Relaxed point defects in TiFeGe2 (Pbam)

Each is one defect in a periodic cell, named by the atoms that it adds and removes. Nearby atoms may have rearranged, and its site needn't be the most stable one. Unless it was free, the lattice is the bulk crystal's, which may come from another functional.

Cd in place of one Ti atom (CdFe24Ge48Ti23), relaxed in r2SCAN:
96
Lattice="8.9863 0 7.8423 0 -9.8085 -7.8423 17.9727 -19.6171 -15.6846" pbc="T T T"
Fe 17.225 -27.019 -21.594
Ge 17.635 -25.718 -19.607
Ti 23.979 -28.983 -17.616
Fe 21.73 -26.934 -17.618
Ti 19.497 -24.957 -17.575
Ti 16.45 -24.074 -17.574
Fe 14.227 -22.097 -17.619
Ge 25.644 -28.504 -15.684
Ti 23.976 -26.315 -15.684
Ge 21.23 -25.473 -15.684
Ge 18.327 -23.345 -15.684
Ti 16.461 -21.405 -15.684
Ge 13.837 -20.784 -15.684
Fe 22.47 -24.517 -13.77
Fe 17.968 -19.626 -13.765
Ti 14.993 -19.174 -13.752
Fe 18.708 -22.049 -13.728
Fe 8.241 -17.198 -13.75
Ge 10.53 -17.812 -13.06
Ge 20.926 -22.714 -13.025
Ge 16.431 -21.428 -13.02
Ge 15.019 -16.508 -13.028
Ge 23.701 -23.629 -11.767
Ge 22.789 -20.814 -11.766
Ge 19.209 -20.504 -11.763
Ge 16.758 -18.732 -11.766
Ge 13.152 -18.422 -11.767
Ge 8.648 -15.909 -11.76
Ge 12.253 -15.585 -11.768
Ge 20.93 -22.714 -10.497
Ge 25.416 -21.428 -10.505
Ge 19.516 -17.812 -10.465
Ge 15.031 -16.507 -10.503
Fe 17.971 -19.62 -9.763
Ti 15.018 -19.176 -9.757
Fe 17.226 -17.198 -9.775
Fe 12.748 -17.123 -9.786
Fe 13.498 -14.706 -9.78
Fe 5.231 -12.288 -9.775
Fe 9.732 -12.23 -9.772
Ti 20.941 -20.061 -9.723
Ti 10.527 -15.146 -9.729
Ti 7.46 -14.259 -9.737
Ge 16.737 -18.673 -7.841
Ge 22.119 -18.441 -7.841
Ti 19.49 -17.824 -7.841
Ti 15.009 -16.489 -7.841
Ge 17.629 -15.885 -7.841
Ge 12.318 -15.592 -7.841
Ge 14.711 -13.76 -7.841
Ge 9.346 -13.541 -7.842
Ti 11.961 -12.892 -7.841
Ti 7.472 -11.599 -7.841
Ge 4.84 -10.983 -7.841
Ge 10.214 -10.749 -7.842
Ti 16.45 -14.265 -5.95
Ti 11.955 -10.252 -5.96
Fe 21.731 -17.125 -5.907
Ti 19.497 -15.149 -5.949
Fe 13.498 -14.706 -5.902
Fe 14.228 -12.288 -5.906
Fe 9.732 -12.23 -5.911
Fe 8.985 -9.811 -5.92
Ti 6.032 -9.368 -5.926
Ge 11.944 -12.905 -5.186
Ge 7.448 -11.615 -5.189
Ge 6.045 -6.699 -5.18
Ge 1.542 -7.999 -5.105
Ge 14.714 -13.82 -3.916
Ge 18.312 -13.528 -3.908
Ge 13.803 -11.005 -3.917
Ge 10.222 -10.696 -3.92
Ge 7.771 -8.923 -3.916
Ge 4.165 -8.614 -3.915
Ge 3.266 -5.777 -3.914
Ge 11.939 -12.905 -2.657
Ge 16.433 -11.614 -2.651
Ge 10.527 -7.999 -2.736
Ge 6.032 -6.7 -2.655
Ti 11.961 -10.256 -1.882
Fe 8.981 -9.818 -1.918
Fe 8.238 -7.402 -1.931
Fe 4.496 -4.9 -1.913
Ge 13.227 -8.617 0.001
Cd 10.509 -8.033 0.001
Ge 8.571 -6.041 0
Ge 5.73 -3.953 0.001
Ti 2.995 -3.138 0.001
Ge 1.219 -1.039 0.001
Fe 12.749 -7.314 1.946
Ti 10.527 -5.337 1.888
Ti 7.46 -4.45 1.896
Fe 5.232 -2.479 1.935
Ti 2.974 -0.448 1.883
Ge 9.326 -3.72 3.91
Fe 9.721 -2.432 5.888

Cd in place of one Fe atom (CdFe23Ge48Ti24, net moment 2.8 μB), relaxed in r2SCAN:
96
Lattice="8.9863 0 7.8423 0 -9.8085 -7.8423 17.9727 -19.6171 -15.6846" pbc="T T T"
Ge 17.643 -25.677 -19.593
Ti 23.965 -28.985 -17.614
Fe 21.714 -26.94 -17.623
Ti 19.503 -24.969 -17.588
Ti 16.45 -24.066 -17.571
Fe 14.222 -22.102 -17.621
Ge 25.648 -28.392 -15.742
Ti 23.966 -26.279 -15.689
Ge 21.228 -25.478 -15.688
Ge 18.327 -23.354 -15.699
Ti 16.449 -21.408 -15.693
Ge 13.835 -20.786 -15.684
Fe 22.468 -24.519 -13.772
Ti 11.951 -20.055 -13.798
Ti 14.988 -19.16 -13.789
Fe 8.243 -17.211 -13.751
Fe 26.182 -26.915 -13.742
Fe 18.756 -22.123 -13.744
Cd 17.973 -19.616 -13.702
Ge 20.948 -22.747 -13.026
Ge 16.384 -21.587 -13.006
Ge 10.53 -17.819 -13.03
Ge 15.002 -16.483 -13.026
Ge 23.699 -23.637 -11.76
Ge 22.816 -20.807 -11.765
Ge 13.136 -18.424 -11.766
Ge 8.664 -15.925 -11.774
Ge 12.251 -15.595 -11.76
Ge 19.383 -20.682 -11.664
Ge 16.568 -18.549 -11.665
Ge 20.937 -22.734 -10.48
Ge 25.421 -21.417 -10.495
Ge 19.508 -17.845 -10.522
Ge 15.013 -16.499 -10.48
Fe 17.975 -19.616 -9.805
Fe 17.24 -17.178 -9.767
Fe 12.742 -17.131 -9.778
Fe 5.25 -12.291 -9.78
Fe 9.725 -12.246 -9.766
Ti 20.97 -20.055 -9.692
Ti 10.515 -15.167 -9.727
Fe 13.483 -14.712 -9.75
Ti 7.462 -14.263 -9.745
Ti 19.494 -17.828 -7.85
Ge 10.209 -10.748 -7.85
Ge 16.754 -18.675 -7.85
Ge 22.125 -18.431 -7.836
Ti 14.999 -16.51 -7.832
Ge 17.633 -15.893 -7.838
Ge 12.249 -15.656 -7.839
Ge 14.717 -13.767 -7.839
Ge 9.331 -13.53 -7.838
Ti 11.967 -12.913 -7.833
Ti 7.469 -11.596 -7.849
Ge 4.838 -10.992 -7.836
Ti 19.505 -15.183 -5.951
Ti 16.459 -14.312 -5.961
Ti 6.027 -9.368 -5.955
Fe 21.723 -17.129 -5.9
Fe 13.482 -14.711 -5.923
Fe 14.194 -12.301 -5.915
Fe 9.736 -12.212 -5.909
Fe 8.989 -9.807 -5.921
Ge 11.938 -12.899 -5.183
Ge 7.448 -11.604 -5.186
Ge 1.592 -7.834 -5.166
Ge 6.041 -6.715 -5.182
Ge 14.706 -13.844 -3.929
Ge 18.307 -13.553 -3.909
Ge 13.795 -11.011 -3.926
Ge 10.208 -10.681 -3.917
Ge 7.769 -8.934 -3.918
Ge 4.18 -8.605 -3.926
Ge 3.271 -5.771 -3.93
Ge 11.947 -12.91 -2.66
Ge 16.442 -11.579 -2.679
Ge 10.53 -8.007 -2.654
Ge 6.032 -6.705 -2.66
Fe 8.246 -7.371 -1.956
Ti 11.985 -10.248 -1.929
Fe 8.989 -9.807 -1.887
Fe 4.496 -4.903 -1.917
Ti 14.98 -9.369 -1.85
Ge 1.316 -1.029 -0.057
Ge 13.129 -8.636 0.001
Ti 10.517 -8.012 -0.009
Ge 8.636 -6.069 -0.013
Ge 5.736 -3.945 -0.003
Ti 2.996 -3.143 -0.004
Fe 12.77 -7.313 1.928
Ti 10.506 -5.301 1.88
Ti 7.459 -4.43 1.891
Fe 5.242 -2.485 1.942
Ti 2.987 -0.453 1.897
Ge 9.316 -3.689 3.91
Fe 9.733 -2.435 5.886

Cd in place of one Ge atom (CdFe24Ge47Ti24), relaxed in r2SCAN:
96
Lattice="8.9863 0 7.8423 0 -9.8085 -7.8423 17.9727 -19.6171 -15.6846" pbc="T T T"
Fe 17.229 -26.996 -21.583
Ge 17.638 -25.694 -19.606
Ti 23.999 -28.97 -17.603
Fe 21.717 -26.919 -17.631
Ti 19.495 -24.966 -17.569
Ti 16.444 -24.083 -17.563
Fe 14.242 -22.113 -17.636
Ge 25.698 -28.467 -15.658
Ti 23.978 -26.299 -15.683
Ge 21.229 -25.467 -15.683
Ti 16.467 -21.411 -15.681
Ge 13.86 -20.794 -15.717
Ge 18.317 -23.371 -15.638
Ti 12.025 -20.045 -13.961
Fe 22.464 -24.528 -13.764
Fe 17.968 -19.612 -13.751
Ti 14.997 -19.17 -13.775
Fe 18.711 -22.032 -13.727
Ge 10.527 -17.861 -13.056
Ge 20.928 -22.719 -13.02
Ge 16.42 -21.415 -13.024
Ge 15.016 -16.519 -13.025
Ge 23.707 -23.642 -11.763
Ge 22.822 -20.799 -11.763
Ge 19.207 -20.498 -11.763
Ge 16.736 -18.73 -11.763
Ge 13.099 -18.455 -11.763
Ge 8.669 -15.933 -11.763
Ge 12.262 -15.607 -11.763
Ge 20.928 -22.719 -10.507
Ge 25.455 -21.418 -10.497
Ge 19.512 -17.81 -10.503
Ge 15.016 -16.519 -10.502
Fe 17.968 -19.612 -9.776
Ti 14.997 -19.17 -9.752
Fe 17.229 -17.188 -9.787
Fe 12.739 -17.145 -9.771
Fe 13.478 -14.719 -9.763
Fe 5.229 -12.281 -9.773
Ti 20.953 -20.06 -9.738
Ti 10.513 -15.178 -9.749
Ti 7.449 -14.271 -9.737
Ge 16.712 -18.659 -7.869
Ge 22.139 -18.426 -7.875
Ti 19.49 -17.833 -7.864
Ge 9.331 -13.562 -7.889
Ti 11.958 -12.92 -7.868
Ge 10.209 -10.76 -7.872
Ti 14.992 -16.49 -7.844
Ge 17.621 -15.897 -7.842
Ge 12.242 -15.658 -7.844
Ge 14.708 -13.758 -7.842
Ti 7.481 -11.602 -7.846
Ge 4.873 -10.985 -7.81
Fe 9.708 -12.279 -5.976
Fe 8.943 -9.784 -6.001
Fe 17.222 -17.2 -5.915
Fe 21.725 -17.145 -5.914
Ti 19.5 -15.178 -5.935
Fe 13.471 -14.701 -5.921
Ti 16.436 -14.271 -5.948
Fe 14.215 -12.281 -5.911
Ti 6.026 -9.353 -5.924
Ge 11.918 -12.879 -5.213
Ge 7.482 -11.61 -5.187
Ge 1.539 -8.001 -5.181
Ge 6.032 -6.701 -5.184
Ge 14.702 -13.821 -3.921
Ge 18.285 -13.535 -3.921
Ge 13.739 -11.014 -3.921
Cd 10.323 -10.676 -3.921
Ge 7.782 -8.953 -3.921
Ge 4.151 -8.614 -3.921
Ge 3.254 -5.765 -3.921
Ge 16.42 -11.607 -2.66
Ge 6.032 -6.701 -2.659
Ge 11.918 -12.879 -2.63
Ge 10.527 -8.052 -2.629
Fe 18.711 -12.224 -1.957
Fe 8.236 -7.391 -1.928
Fe 4.484 -4.893 -1.922
Fe 0.722 -2.471 -1.866
Fe 8.943 -9.784 -1.841
Ti 12.025 -10.237 -1.724
Ge 13.152 -8.617 0.033
Ti 10.504 -8.024 0.022
Ge 8.635 -6.088 -0.001
Ge 5.721 -3.95 0
Ti 2.971 -3.112 0.026
Ge 1.222 -0.951 0.029
Fe 12.731 -7.302 1.947
Ti 10.508 -5.348 1.884
Ti 7.458 -4.465 1.879
Ti 2.98 -0.442 1.895
Fe 5.255 -2.496 1.951
Ge 9.327 -3.689 3.921
